Relaxed point defects in K2Mg2PAs (P4mm)

Each is one defect in a periodic cell, named by the atoms that it adds and removes. Nearby atoms may have rearranged, and its site needn't be the most stable one. Unless it was free, the lattice is the bulk crystal's, which may come from another functional.

One P vacancy (As8K16Mg16P7, charge -3, atomic moments summing to 0.7 μB), relaxed in r2SCAN:
47
Lattice="0 8.9937 -7.6668 8.9937 0 -7.6668 -8.9937 0 -7.6668" pbc="T T T"
K 0 8.99 -18.283
K -0.012 4.491 -18.158
K -4.5 8.98 -18.158
As -2.247 6.747 -16.831
As 2.249 6.744 -16.841
Mg -2.232 4.468 -15.4
Mg 2.215 4.478 -15.383
Mg -4.525 6.76 -15.396
Mg -0.002 6.763 -15.365
Mg 4.514 6.777 -15.381
Mg -2.23 8.989 -15.361
Mg -0.046 2.097 -15.179
Mg -6.892 8.946 -15.178
P -4.497 4.494 -14.014
P 4.496 4.496 -14.022
P -0.01 4.555 -13.992
P -4.439 8.983 -13.986
P 0 8.991 -13.971
K -2.25 6.74 -12.686
K 2.236 6.753 -12.703
K 2.332 2.337 -12.599
K -2.356 2.358 -12.57
K -6.64 6.632 -12.57
K 6.656 6.656 -12.598
K 4.502 0.009 -10.493
K 0.011 4.497 -10.49
K 4.498 4.493 -10.532
K -4.496 4.494 -10.438
K 0.002 8.99 -10.403
As 6.707 2.285 -9.28
As 2.29 6.7 -9.283
As -2.247 2.244 -9.172
As 2.247 2.242 -9.165
As -6.738 2.252 -9.207
As -2.254 6.737 -9.207
Mg 2.23 0 -7.695
Mg -4.514 2.213 -7.713
Mg 0.003 2.226 -7.696
Mg 4.525 2.228 -7.731
Mg -2.215 4.512 -7.715
Mg 2.233 4.521 -7.733
Mg 6.892 0.043 -7.511
Mg 0.046 6.893 -7.512
P 4.437 0.007 -6.321
P 0.01 4.436 -6.324
K -2.238 2.238 -5.037
K 2.25 2.249 -5.019

One P vacancy (As8K16Mg16P7, charge -1, atomic moments summing to 0.8 μB), relaxed in r2SCAN:
47
Lattice="0 8.9937 -7.6668 8.9937 0 -7.6668 -8.9937 0 -7.6668" pbc="T T T"
K -0.005 4.524 -18.157
K -4.465 8.986 -18.157
As -2.243 6.747 -16.826
As 2.258 6.731 -16.794
Mg -0.082 2.172 -15.362
Mg -2.255 4.486 -15.386
Mg -4.503 6.735 -15.386
Mg -6.813 8.909 -15.364
Mg 2.23 4.479 -15.34
Mg -0.004 6.738 -15.337
Mg 4.51 6.759 -15.343
Mg -2.251 8.988 -15.337
P -4.496 4.496 -13.984
P -0.021 4.481 -13.985
P 4.497 4.496 -13.969
P -4.506 8.971 -13.986
P 0.001 8.993 -13.96
K 2.251 6.741 -12.675
K 6.777 6.78 -12.655
K 2.224 2.221 -12.647
K -2.324 2.321 -12.585
K -6.673 6.671 -12.585
K -2.26 6.73 -12.644
K 4.461 0.002 -10.495
K 0.007 4.456 -10.496
K 4.498 4.495 -10.54
K 0 8.992 -10.494
K 0.002 0 -10.378
K -4.501 4.49 -10.423
As 6.693 2.299 -9.29
As 2.304 6.69 -9.293
As 2.245 2.244 -9.151
As -2.242 6.751 -9.162
As -6.761 2.229 -9.148
As -2.259 2.257 -9.127
Mg 2.254 0.001 -7.669
Mg 6.811 0.073 -7.712
Mg -4.511 2.228 -7.673
Mg 0.004 2.254 -7.668
Mg 4.506 2.254 -7.717
Mg -2.233 4.51 -7.676
Mg 2.257 4.505 -7.718
Mg 0.076 6.814 -7.715
P 4.513 0.016 -6.319
P 0.018 4.518 -6.319
K -2.25 2.25 -5.01
K 2.26 2.26 -4.977

One P vacancy (As8K16Mg16P7, charge -2, atomic moments summing to 1.1 μB), relaxed in r2SCAN:
47
Lattice="0 8.9937 -7.6668 8.9937 0 -7.6668 -8.9937 0 -7.6668" pbc="T T T"
K -0.005 4.504 -18.154
K -4.487 8.985 -18.155
K 0 8.992 -18.182
As -2.252 6.74 -16.821
As 2.248 6.744 -16.831
Mg -2.231 4.477 -15.374
Mg 2.233 4.482 -15.381
Mg -4.516 6.76 -15.373
Mg -0.001 6.752 -15.354
Mg 4.511 6.759 -15.379
Mg -2.241 8.99 -15.352
Mg 2.241 8.992 -15.354
Mg 0.006 2.126 -15.263
Mg 6.868 8.985 -15.262
P -4.498 4.495 -14
P 0.004 4.53 -13.987
P 4.496 4.495 -13.995
P 0 8.991 -13.967
P 4.464 8.988 -13.985
K -2.251 6.74 -12.683
K 2.242 6.748 -12.678
K -2.298 2.297 -12.603
K 2.318 2.32 -12.6
K -6.698 6.696 -12.604
K 6.672 6.669 -12.6
K 4.489 0.003 -10.487
K -4.497 4.495 -10.489
K 0.005 4.483 -10.488
K 4.498 4.492 -10.487
K 0 8.991 -10.447
As -2.247 2.244 -9.162
As 2.252 2.249 -9.154
As -6.72 2.271 -9.24
As 6.729 2.263 -9.221
As -2.272 6.717 -9.24
As 2.267 6.724 -9.224
Mg -4.511 2.231 -7.713
Mg 0.001 2.237 -7.687
Mg 4.516 2.228 -7.707
Mg -2.233 4.508 -7.713
Mg 2.232 4.512 -7.708
Mg -6.867 0.004 -7.6
Mg -0.006 6.863 -7.598
P -4.466 0.002 -6.319
P -0.004 4.461 -6.32
K -2.243 2.241 -5.012
K 2.25 2.249 -5.016

One P vacancy (As8K16Mg16P7, charge -4, atomic moments summing to 0.4 μB), relaxed in r2SCAN:
47
Lattice="0 8.9937 -7.6668 8.9937 0 -7.6668 -8.9937 0 -7.6668" pbc="T T T"
K -0.013 4.47 -18.16
K -4.522 8.978 -18.158
As 2.24 6.753 -16.869
As -2.253 6.742 -16.83
Mg -2.21 4.464 -15.391
Mg 2.215 4.471 -15.423
Mg -4.531 6.782 -15.387
Mg 0.002 6.781 -15.389
Mg 4.524 6.777 -15.422
Mg -2.213 8.992 -15.382
Mg 2.216 8.989 -15.386
Mg 6.922 8.975 -15.059
Mg 0.019 2.073 -15.048
P 4.497 4.497 -14.057
P -4.497 4.493 -14.034
P 0.01 4.606 -13.999
P 0.002 8.992 -13.983
P 4.394 8.981 -13.996
K -2.23 6.761 -12.728
K 2.226 6.766 -12.715
K -2.379 2.374 -12.563
K -6.623 6.6 -12.561
K 2.414 2.435 -12.54
K 6.576 6.576 -12.547
K 0.005 -0.001 -10.779
K 4.518 0.008 -10.502
K -4.497 4.49 -10.488
K 0.01 4.514 -10.495
K 4.501 4.496 -10.471
K 0.005 8.991 -10.333
As -6.707 2.285 -9.299
As -2.287 6.701 -9.303
As -2.24 2.234 -9.199
As 2.253 2.246 -9.164
As 6.734 2.259 -9.22
As 2.263 6.727 -9.222
Mg -4.525 2.211 -7.75
Mg -2.216 4.518 -7.756
Mg -0.001 2.209 -7.72
Mg 4.53 2.207 -7.724
Mg 2.211 4.524 -7.726
Mg -6.926 0.016 -7.369
Mg -0.016 6.916 -7.389
P -4.391 0.008 -6.323
P -0.01 4.386 -6.331
K 2.23 2.229 -5.062
K -2.225 2.226 -5.047

One As vacancy (As7K16Mg16P8, charge -3, atomic moments summing to 0.7 μB), relaxed in r2SCAN:
47
Lattice="0 8.9937 -7.6668 8.9937 0 -7.6668 -8.9937 0 -7.6668" pbc="T T T"
K -0.039 8.955 -18.184
K 4.533 8.96 -18.192
K -0.012 4.511 -18.115
K -4.485 8.976 -18.113
As -2.249 6.744 -16.797
As 2.252 6.735 -16.826
Mg 0.009 2.248 -15.382
Mg 2.248 4.49 -15.382
Mg -2.269 4.474 -15.328
Mg -4.521 6.718 -15.327
Mg 0.022 6.771 -15.328
Mg 4.484 6.777 -15.323
P 0.004 0.004 -14.007
P 0.004 4.495 -13.988
P 4.49 4.493 -14.008
P -4.468 4.52 -13.905
P -0.032 8.97 -13.906
P 4.539 8.954 -13.887
K -6.761 6.739 -12.652
K -2.249 6.744 -12.657
K 2.262 6.753 -12.652
K -2.25 2.234 -12.645
K 2.246 2.249 -12.631
K 6.739 6.743 -12.595
K -4.48 4.516 -10.45
K -0.034 4.53 -10.524
K 4.533 4.53 -10.513
K -0.018 8.972 -10.448
As -6.746 2.247 -9.203
As 6.761 2.244 -9.161
As -2.264 2.252 -9.162
As 2.243 6.752 -9.158
As -2.248 6.745 -9.147
Mg 2.277 0.188 -7.832
Mg 4.338 2.219 -7.812
Mg 0.158 2.276 -7.814
Mg 2.218 4.309 -7.824
Mg -6.746 0.005 -7.715
Mg -2.229 0.021 -7.662
Mg 6.718 0.011 -7.655
Mg -4.507 2.248 -7.716
Mg -2.224 4.486 -7.657
Mg 0.01 6.713 -7.653
P -4.503 0.003 -6.323
P -0.048 4.538 -6.216
K 2.247 2.246 -5.001
K -2.251 2.264 -4.98

One As vacancy (As7K16Mg16P8, charge -1, atomic moments summing to 0.8 μB), relaxed in r2SCAN:
47
Lattice="0 8.9937 -7.6668 8.9937 0 -7.6668 -8.9937 0 -7.6668" pbc="T T T"
K 4.542 8.949 -18.2
K -0.01 4.507 -18.129
K -4.487 8.981 -18.128
As -2.249 6.744 -16.847
As 2.265 6.783 -16.831
Mg -0.01 2.247 -15.383
Mg -2.268 4.481 -15.373
Mg 2.249 4.506 -15.383
Mg -4.513 6.723 -15.372
Mg 0.014 6.766 -15.372
Mg -6.748 8.983 -15.384
Mg 4.503 6.758 -15.331
Mg 6.732 8.987 -15.332
P 0.004 0.004 -14.002
P -4.509 4.484 -13.992
P -0.012 4.509 -14.026
P 4.49 4.492 -14.001
P -4.488 8.981 -14.026
P 4.552 8.938 -13.865
K 2.247 2.248 -12.736
K -2.25 6.745 -12.693
K -2.222 2.236 -12.646
K 2.26 6.716 -12.646
K 6.743 6.746 -12.592
K -6.759 6.775 -12.646
K 0.045 0.046 -10.47
K 4.451 4.448 -10.47
K -4.483 4.513 -10.481
K -0.045 4.54 -10.533
K -0.016 8.976 -10.482
As -6.746 2.247 -9.191
As 6.711 2.231 -9.164
As -2.215 2.264 -9.163
As -2.249 6.745 -9.168
As 2.231 6.705 -9.164
Mg -2.23 0.014 -7.706
Mg 2.322 0.107 -7.676
Mg -4.489 2.249 -7.717
Mg 4.394 2.174 -7.677
Mg 0.1 2.322 -7.675
Mg 2.173 4.39 -7.674
Mg -2.238 4.503 -7.665
Mg -0.008 6.731 -7.665
P 0.01 0.012 -6.326
P -0.059 4.554 -6.196
K -2.279 2.26 -4.979
K 2.247 2.247 -4.945

One interstitial P atom (As8K16Mg16P9, charge +1), loosely relaxed in r2SCAN:
49
Lattice="0 8.9937 -7.6668 8.9937 0 -7.6668 -8.9937 0 -7.6668" pbc="T T T"
P 2.243 8.82 -20.632
K -0.111 4.48 -18.103
As -2.273 6.758 -16.821
As 2.246 6.763 -16.752
Mg -2.147 8.992 -15.474
Mg 0.048 2.316 -15.369
Mg 2.244 4.543 -15.358
Mg -2.256 4.508 -15.321
Mg -4.564 6.726 -15.349
Mg -0.007 6.754 -15.335
Mg 4.5 6.756 -15.334
P 0.219 0.033 -14.059
P -4.479 4.49 -13.969
P -0.021 4.525 -13.964
P 4.509 4.53 -13.971
K 2.244 6.789 -12.659
K -2.217 2.253 -12.647
K -2.284 6.759 -12.644
K 6.781 6.763 -12.648
K 2.253 2.816 -12.42
K -6.752 5.902 -12.256
K 0.17 0.002 -10.55
K -4.437 0.001 -10.547
K 4.322 0.002 -10.549
K 4.554 4.519 -10.45
K -4.397 4.485 -10.426
K -0.058 4.511 -10.444
As -6.752 2.332 -9.275
As 2.248 6.699 -9.266
As 6.762 2.243 -9.155
As -2.226 6.759 -9.152
As -2.274 2.24 -9.148
As 2.245 2.258 -9.102
Mg -6.751 0.016 -8.028
Mg 6.643 0.004 -7.805
Mg 2.245 0.01 -7.662
Mg -4.556 2.322 -7.704
Mg -0.006 2.256 -7.67
Mg 4.497 2.257 -7.674
Mg -2.248 4.508 -7.655
Mg 2.248 4.483 -7.694
Mg 0.063 6.721 -7.686
P -4.73 0.053 -6.388
P -0.053 0.009 -6.287
P 4.542 0.01 -6.288
P -0.023 4.488 -6.308
K 2.247 2.186 -4.994
K -2.293 2.251 -4.986
K -0.065 0.003 -2.881

One interstitial P atom (As8K16Mg16P9, charge +3), relaxed in r2SCAN:
49
Lattice="0 8.9937 -7.6668 8.9937 0 -7.6668 -8.9937 0 -7.6668" pbc="T T T"
P 0.329 8.992 -21.655
K -0.108 4.507 -18.118
As 2.243 6.745 -16.773
As -2.3 6.766 -16.775
Mg -6.763 8.983 -15.759
Mg -2.061 8.99 -15.48
Mg 6.554 8.992 -15.475
Mg 0.054 2.375 -15.413
Mg -4.576 6.618 -15.414
Mg -2.259 4.496 -15.285
Mg 2.236 4.543 -15.339
Mg -0.003 6.739 -15.315
Mg 4.476 6.742 -15.308
Mg 2.237 8.992 -15.319
P -4.497 4.487 -13.953
P -0.021 4.506 -13.955
P -4.901 8.979 -13.951
P 4.495 4.503 -13.946
P -0.041 8.993 -13.94
P 4.517 8.992 -13.948
P 2.202 0.021 -12.943
K -2.265 2.261 -12.614
K -2.255 6.729 -12.615
K 6.732 6.75 -12.619
K 2.232 6.814 -12.63
K 2.236 2.991 -12.303
K -6.743 6.032 -12.328
K -4.427 0.001 -10.567
K -0.094 8.988 -10.57
K 0.119 0.003 -10.489
K 4.344 0.001 -10.491
K -4.419 4.507 -10.426
K -0.108 4.475 -10.429
K 4.594 4.486 -10.445
As -6.755 2.309 -9.254
As 2.236 6.672 -9.262
As -2.311 2.234 -9.083
As 2.228 2.244 -9.098
As 6.773 2.225 -9.113
As -2.215 6.755 -9.094
Mg 4.481 2.251 -7.651
Mg -4.588 2.366 -7.728
Mg 2.24 4.448 -7.674
Mg 0.062 6.62 -7.741
Mg -0.001 2.251 -7.633
Mg -2.261 4.497 -7.599
P -0.02 4.493 -6.278
K -2.259 2.242 -4.955
K 2.245 2.182 -4.963

One interstitial P atom (As8K16Mg16P9, charge -3), relaxed in r2SCAN:
49
Lattice="0 8.9937 -7.6668 8.9937 0 -7.6668 -8.9937 0 -7.6668" pbc="T T T"
P -0.337 8.691 -21.812
K 0.037 4.311 -18.11
As -2.135 6.615 -17.002
As 2.245 6.714 -16.889
Mg -2.129 8.9 -15.51
Mg 6.622 8.919 -15.52
Mg -2.142 4.364 -15.383
Mg 2.249 4.491 -15.365
Mg -4.365 6.583 -15.426
Mg 0.014 6.732 -15.431
Mg 4.473 6.738 -15.43
Mg 2.242 8.982 -15.393
Mg -6.736 8.858 -15.05
Mg 0.566 2.086 -14.577
P -4.156 8.659 -14.131
P -4.436 4.409 -13.959
P -0.012 4.598 -13.96
P 4.5 4.614 -13.958
P 0.046 8.949 -13.986
P 4.447 8.958 -14
P 2.272 1.296 -12.894
K -2.246 2.055 -12.706
K 6.698 6.718 -12.688
K -2.199 6.707 -12.643
K -6.734 6.809 -12.638
K 2.247 6.985 -12.643
K 2.246 3.91 -11.842
K 0.217 0.149 -10.768
K 4.275 0.149 -10.753
K 4.776 4.443 -10.466
K -4.533 4.311 -10.432
K -0.276 4.419 -10.434
K -4.513 0.034 -10.221
As -2.355 6.61 -9.309
As -2.201 2.181 -9.206
As 6.669 2.185 -9.239
As 2.251 6.637 -9.168
As -6.737 2.188 -9.106
As 2.236 2.262 -9.025
Mg -0.118 6.598 -7.756
Mg -0.015 2.207 -7.697
Mg 4.498 2.213 -7.716
Mg -2.359 4.37 -7.699
Mg 2.247 4.453 -7.631
Mg -5.025 2.086 -6.941
P -0.06 4.418 -6.289
K -2.267 2.043 -5.03
K 2.249 2.185 -5.021
K 0.021 0.047 -2.541

One interstitial P atom (As8K16Mg16P9, charge +2, atomic moments summing to 0.5 μB), loosely relaxed in r2SCAN:
49
Lattice="0 8.9937 -7.6668 8.9937 0 -7.6668 -8.9937 0 -7.6668" pbc="T T T"
P 0.282 8.983 -21.679
K -0.099 4.49 -18.105
As 2.237 6.747 -16.761
As -2.295 6.756 -16.783
Mg -6.761 8.988 -15.74
Mg -2.097 8.989 -15.477
Mg 0.056 2.329 -15.377
Mg -4.579 6.659 -15.376
Mg -2.261 4.494 -15.289
Mg 2.235 4.535 -15.344
Mg -0.007 6.737 -15.316
Mg 4.479 6.739 -15.313
Mg 2.236 8.991 -15.318
P -4.825 8.99 -13.998
P -4.494 4.483 -13.947
P -0.028 4.506 -13.948
P 4.497 4.507 -13.948
P -0.051 8.991 -13.938
P 4.525 8.992 -13.942
P 2.222 0.023 -12.957
K -2.248 2.25 -12.622
K -2.275 6.738 -12.622
K 6.752 6.75 -12.628
K 2.234 6.803 -12.637
K 2.237 2.981 -12.306
K -6.75 6.051 -12.333
K -4.433 0 -10.551
K -0.088 8.99 -10.554
K 0.133 0.001 -10.499
K 4.335 -0.001 -10.505
K -4.425 4.493 -10.42
K -0.104 4.493 -10.419
K 4.581 4.502 -10.433
As -6.759 2.314 -9.261
As 2.237 6.67 -9.265
As -2.301 2.233 -9.103
As 2.233 2.241 -9.089
As 6.767 2.234 -9.121
As -2.224 6.755 -9.108
Mg 6.578 0.001 -7.808
Mg -4.585 2.327 -7.702
Mg 4.481 2.253 -7.651
Mg 2.239 4.453 -7.677
Mg 0.059 6.658 -7.71
Mg -0.007 2.252 -7.641
Mg -2.262 4.495 -7.615
P -0.024 4.486 -6.281
K -2.28 2.242 -4.961
K 2.241 2.193 -4.971

One interstitial P atom (As8K16Mg16P9, charge -2, atomic moments summing to 0.5 μB), loosely relaxed in r2SCAN:
49
Lattice="0 8.9937 -7.6668 8.9937 0 -7.6668 -8.9937 0 -7.6668" pbc="T T T"
P -0.293 8.753 -21.745
K 0.007 4.345 -18.113
K -4.489 8.976 -18.023
As -2.17 6.648 -16.93
As 2.223 6.721 -16.861
Mg 6.641 8.953 -15.458
Mg -2.164 4.372 -15.35
Mg 2.258 4.49 -15.368
Mg -4.412 6.594 -15.39
Mg 0.001 6.729 -15.393
Mg 4.467 6.756 -15.397
Mg -2.166 8.911 -15.439
Mg 2.212 8.979 -15.348
Mg -6.761 8.857 -15.243
Mg 0.535 2.074 -14.728
P 4.489 4.61 -13.968
P -4.251 8.69 -14.049
P 4.435 8.968 -13.975
P -4.468 4.414 -13.949
P 0.007 4.527 -13.933
P 0.011 8.947 -13.946
P 2.727 1.079 -13.089
K -2.283 2.101 -12.68
K 6.705 6.725 -12.657
K -6.73 6.812 -12.656
K -2.215 6.689 -12.629
K 2.231 6.918 -12.634
K 2.277 3.651 -11.922
K 0.291 0.145 -10.781
K 4.356 0.064 -10.585
K -4.544 4.39 -10.452
K -0.24 4.446 -10.381
K 4.723 4.474 -10.413
As -2.339 6.661 -9.267
As -6.744 2.181 -9.183
As 6.678 2.205 -9.195
As 2.233 6.642 -9.174
As -2.309 2.201 -9.118
As 2.191 2.248 -9.023
Mg 4.478 2.214 -7.698
Mg -2.345 4.442 -7.669
Mg -0.112 6.642 -7.727
Mg -0.058 2.211 -7.645
Mg 2.219 4.454 -7.619
Mg -4.772 2.139 -7.336
P -0.068 4.448 -6.278
K -2.398 2.09 -4.993
K 2.227 2.201 -5.002
K -0.04 0.048 -2.65

One interstitial As atom (As9K16Mg16P8, charge +1), loosely relaxed in r2SCAN:
49
Lattice="0 8.9937 -7.6668 8.9937 0 -7.6668 -8.9937 0 -7.6668" pbc="T T T"
K -0.2 4.502 -18.088
As -2.287 6.761 -16.817
As 2.245 6.792 -16.754
Mg 0.042 2.369 -15.396
Mg 2.245 4.577 -15.354
Mg -2.272 4.53 -15.316
Mg -4.603 6.761 -15.319
Mg -0.016 6.774 -15.34
Mg 4.507 6.772 -15.337
P 0.161 0.115 -14.073
P -4.478 4.503 -13.964
P -0.016 4.545 -13.967
P 4.504 4.546 -13.968
As -6.744 8.453 -13.004
K 2.243 6.783 -12.663
K -2.218 2.276 -12.649
K -2.27 6.779 -12.643
K 6.763 6.78 -12.645
K 2.248 2.576 -12.546
K -6.748 5.557 -12.069
K -4.429 0.007 -10.542
K 0.134 0.013 -10.529
K 4.358 0.015 -10.527
K -0.014 4.529 -10.456
K 4.506 4.528 -10.461
K -4.303 4.505 -10.41
As -6.751 2.384 -9.298
As 2.247 6.737 -9.274
As -2.267 2.254 -9.142
As 2.245 2.281 -9.122
As 6.758 2.253 -9.149
As -2.212 6.765 -9.146
Mg -6.751 0.061 -8.046
Mg -2.18 0.001 -7.794
Mg 6.67 0.004 -7.793
Mg 2.243 0.027 -7.674
Mg -0.005 2.268 -7.673
Mg 4.497 2.27 -7.675
Mg -4.548 2.375 -7.731
Mg 2.247 4.514 -7.686
Mg 0.101 6.762 -7.651
Mg -2.232 4.531 -7.648
P -4.667 0.126 -6.41
P -0.053 0.025 -6.293
P 4.542 0.024 -6.296
P -0.023 4.501 -6.301
K 2.247 2.123 -5.001
K -2.289 2.271 -4.989
K -0.071 0.004 -2.877

One interstitial As atom (As9K16Mg16P8, charge +3), loosely relaxed in r2SCAN:
49
Lattice="0 8.9937 -7.6668 8.9937 0 -7.6668 -8.9937 0 -7.6668" pbc="T T T"
K -0.002 4.506 -18.111
K -4.349 8.991 -18.069
As -2.243 6.686 -16.799
As 2.259 6.758 -16.81
Mg 2.271 4.518 -15.356
Mg -6.672 8.989 -15.423
Mg 0.073 2.428 -15.284
Mg -4.477 6.737 -15.304
Mg 0.005 6.747 -15.324
Mg -2.222 4.575 -15.181
Mg 4.351 6.778 -15.194
P -0.147 0.002 -14.236
P 4.526 4.502 -13.97
P -4.473 4.491 -13.928
P 0.02 4.52 -13.889
K 2.315 2.261 -12.609
K 2.301 6.419 -12.581
K -6.665 6.729 -12.596
K -2.29 2.417 -12.495
K 6.706 6.582 -12.501
K -2.19 6.891 -12.529
K 1.274 8.985 -11.239
K 4.434 0.007 -10.462
K -0.025 -0.001 -10.406
K 4.525 4.43 -10.428
K 0.004 4.482 -10.443
K -4.471 4.553 -10.391
As 2.259 2.238 -9.143
As -6.75 2.28 -9.125
As -2.247 2.312 -9.141
As 2.262 6.698 -9.129
As 6.713 2.081 -8.991
As -2.275 6.936 -8.988
Mg -2.277 0.004 -7.671
Mg 0.002 2.245 -7.663
Mg -4.481 2.254 -7.651
Mg 2.275 4.474 -7.679
Mg 2.152 0.001 -7.639
Mg 0.084 6.574 -7.616
Mg 4.352 2.223 -7.517
Mg -2.216 4.423 -7.528
Mg 6.321 0.008 -7.177
P -0.075 0 -6.371
P -4.531 0 -6.289
P 0.024 4.479 -6.229
P 4.212 0.004 -6.008
K -2.185 2.107 -4.87
K 2.287 2.563 -4.891
As -0.772 0.004 -1.283

One interstitial As atom (As9K16Mg16P8, charge -1), loosely relaxed in r2SCAN:
49
Lattice="0 8.9937 -7.6668 8.9937 0 -7.6668 -8.9937 0 -7.6668" pbc="T T T"
As 0.824 8.162 -21.114
K 0.032 4.549 -18.243
K -4.407 8.955 -18.214
K 4.454 8.962 -18.237
As -2.199 6.727 -16.935
As 2.321 6.674 -16.814
Mg -2.223 4.497 -15.457
Mg -4.418 6.69 -15.451
Mg 0.034 6.745 -15.417
Mg -2.177 8.953 -15.408
Mg 2.251 8.961 -15.418
Mg -0.099 2.363 -15.325
Mg 2.253 4.472 -15.3
Mg 4.524 6.743 -15.301
Mg -6.545 8.822 -15.329
P -4.453 4.453 -14.102
P 4.533 4.464 -13.969
P -0.018 4.617 -14.013
P -4.304 8.899 -14.008
P 0.039 8.957 -14.026
P -0.766 0.777 -13.521
K 2.131 2.108 -12.708
K 2.246 6.747 -12.696
K -2.149 6.765 -12.664
K 6.881 6.871 -12.708
K -2.638 2.622 -12.405
K -6.253 6.258 -12.386
K 0.038 4.402 -10.554
K 4.533 4.461 -10.613
K -0.001 0.001 -10.495
K 0.035 8.96 -10.435
K -4.452 4.454 -10.226
As 2.269 2.199 -9.269
As 6.741 2.257 -9.32
As 2.327 6.667 -9.312
As -2.248 2.249 -9.139
As -6.768 2.15 -9.044
As -2.15 6.769 -9.047
Mg 4.499 2.224 -7.793
Mg 2.304 4.418 -7.786
Mg 6.637 0.104 -7.656
Mg 0.042 2.178 -7.742
Mg 0.17 6.541 -7.667
Mg -4.452 2.183 -7.622
Mg -2.18 4.453 -7.623
P 4.378 0.02 -6.345
P 0.096 4.302 -6.342
K -2.173 2.175 -5.024
K 2.228 2.152 -4.997

One interstitial As atom (As9K16Mg16P8, charge -3), relaxed in r2SCAN:
49
Lattice="0 8.9937 -7.6668 8.9937 0 -7.6668 -8.9937 0 -7.6668" pbc="T T T"
P -0.32 8.685 -21.817
K 0.039 4.317 -18.112
As -2.136 6.614 -17.011
As 2.246 6.713 -16.884
Mg -2.137 8.89 -15.505
Mg 6.632 8.912 -15.513
Mg -2.144 4.373 -15.377
Mg 2.249 4.489 -15.354
Mg -4.369 6.577 -15.439
Mg 0.012 6.734 -15.434
Mg 4.476 6.738 -15.431
Mg 2.24 8.987 -15.394
Mg -6.734 8.861 -15.077
Mg 0.526 2.097 -14.625
P -4.172 8.651 -14.138
P -4.435 4.411 -13.958
P -0.016 4.609 -13.966
P 4.502 4.623 -13.961
P 0.039 8.95 -13.985
P 4.451 8.96 -14.003
As 2.275 1.321 -12.831
K -2.229 2.049 -12.703
K 6.703 6.719 -12.694
K 2.249 7.005 -12.655
K -2.207 6.705 -12.65
K -6.735 6.807 -12.64
K 2.244 3.994 -11.829
K 0.177 0.117 -10.721
K 4.315 0.116 -10.705
K 4.798 4.409 -10.478
K -4.537 4.319 -10.432
K -0.297 4.381 -10.442
K -4.51 0.024 -10.235
As -2.352 6.61 -9.318
As -2.232 2.18 -9.176
As 6.698 2.184 -9.212
As 2.25 6.63 -9.182
As -6.739 2.185 -9.116
As 2.235 2.263 -9.021
Mg -0.113 6.592 -7.767
Mg -0.019 2.208 -7.688
Mg 4.502 2.215 -7.71
Mg -2.359 4.382 -7.692
Mg 2.246 4.451 -7.632
Mg -4.981 2.097 -6.995
P -0.061 4.421 -6.286
K -2.287 2.037 -5.023
K 2.249 2.189 -5.025
K 0.019 0.038 -2.556

One interstitial As atom (As9K16Mg16P8, charge +2, atomic moments summing to 0.5 μB), loosely relaxed in r2SCAN:
49
Lattice="0 8.9937 -7.6668 8.9937 0 -7.6668 -8.9937 0 -7.6668" pbc="T T T"
K -0.216 4.516 -18.09
As -2.299 6.777 -16.789
As 2.247 6.793 -16.756
Mg 0.052 2.383 -15.429
Mg 2.245 4.579 -15.362
Mg -4.594 6.708 -15.356
Mg -2.271 4.52 -15.303
Mg -0.009 6.767 -15.324
Mg 4.497 6.769 -15.32
P 0.231 0.105 -14.049
P -4.487 4.502 -13.961
P -0.01 4.524 -13.966
P 4.502 4.524 -13.97
As -6.743 8.5 -13.028
K 2.242 6.79 -12.651
K -2.234 2.283 -12.643
K -2.258 6.762 -12.639
K 6.749 6.766 -12.642
K 2.239 2.663 -12.52
K -6.747 5.563 -12.058
K -4.412 0.011 -10.57
K 0.112 0 -10.497
K 4.384 0.001 -10.493
K -0.022 4.519 -10.461
K 4.514 4.517 -10.471
K -4.289 4.521 -10.415
As -6.751 2.399 -9.321
As 2.246 6.738 -9.268
As -2.271 2.253 -9.129
As 2.244 2.27 -9.138
As 6.759 2.251 -9.14
As -2.199 6.777 -9.112
Mg -6.751 0.088 -8.122
Mg -2.133 0.015 -7.795
Mg 6.622 0.019 -7.795
Mg -4.559 2.385 -7.762
Mg 2.245 0.026 -7.671
Mg 0.004 2.27 -7.669
Mg 4.487 2.271 -7.674
Mg 2.247 4.493 -7.688
Mg 0.095 6.711 -7.681
Mg -2.231 4.52 -7.63
P -4.735 0.108 -6.393
P -0.048 0.023 -6.291
P 4.537 0.023 -6.288
P -0.012 4.502 -6.294
K 2.247 2.119 -4.995
K -2.272 2.274 -4.981
K -0.09 0.009 -2.906

One interstitial As atom (As9K16Mg16P8, charge -2, atomic moments summing to 0.5 μB), relaxed in r2SCAN:
49
Lattice="0 8.9937 -7.6668 8.9937 0 -7.6668 -8.9937 0 -7.6668" pbc="T T T"
P -0.286 8.747 -21.747
K 0.015 4.346 -18.118
K -4.489 8.975 -18.021
As -2.166 6.641 -16.94
As 2.227 6.711 -16.854
Mg -2.152 8.908 -15.458
Mg 2.258 4.476 -15.353
Mg -4.418 6.586 -15.415
Mg 0.005 6.723 -15.395
Mg 4.467 6.75 -15.393
Mg 6.645 8.94 -15.448
Mg 2.213 8.98 -15.353
Mg -2.166 4.383 -15.346
Mg -6.759 8.863 -15.24
Mg 0.458 2.085 -14.796
P -4.235 8.682 -14.094
P -4.466 4.42 -13.953
P 4.495 4.611 -13.969
P 0.009 8.946 -13.95
P 4.437 8.969 -13.977
P -0.001 4.533 -13.936
As 2.681 1.119 -12.99
K -2.275 2.1 -12.674
K 6.709 6.726 -12.659
K -6.728 6.79 -12.652
K -2.223 6.691 -12.642
K 2.234 6.94 -12.641
K 2.259 3.761 -11.89
K 0.269 0.131 -10.757
K 4.381 0.042 -10.548
K -4.548 4.388 -10.454
K -0.264 4.439 -10.383
K 4.751 4.437 -10.428
As -2.339 6.658 -9.27
As -6.743 2.177 -9.185
As 6.712 2.2 -9.167
As 2.23 6.636 -9.189
As -2.309 2.205 -9.119
As 2.2 2.25 -9.02
Mg 4.484 2.217 -7.689
Mg -2.343 4.443 -7.666
Mg -0.109 6.641 -7.732
Mg -0.053 2.213 -7.644
Mg 2.22 4.453 -7.624
Mg -4.752 2.138 -7.352
P -0.068 4.448 -6.279
K -2.409 2.074 -4.989
K 2.228 2.205 -5.006
K -0.036 0.035 -2.659
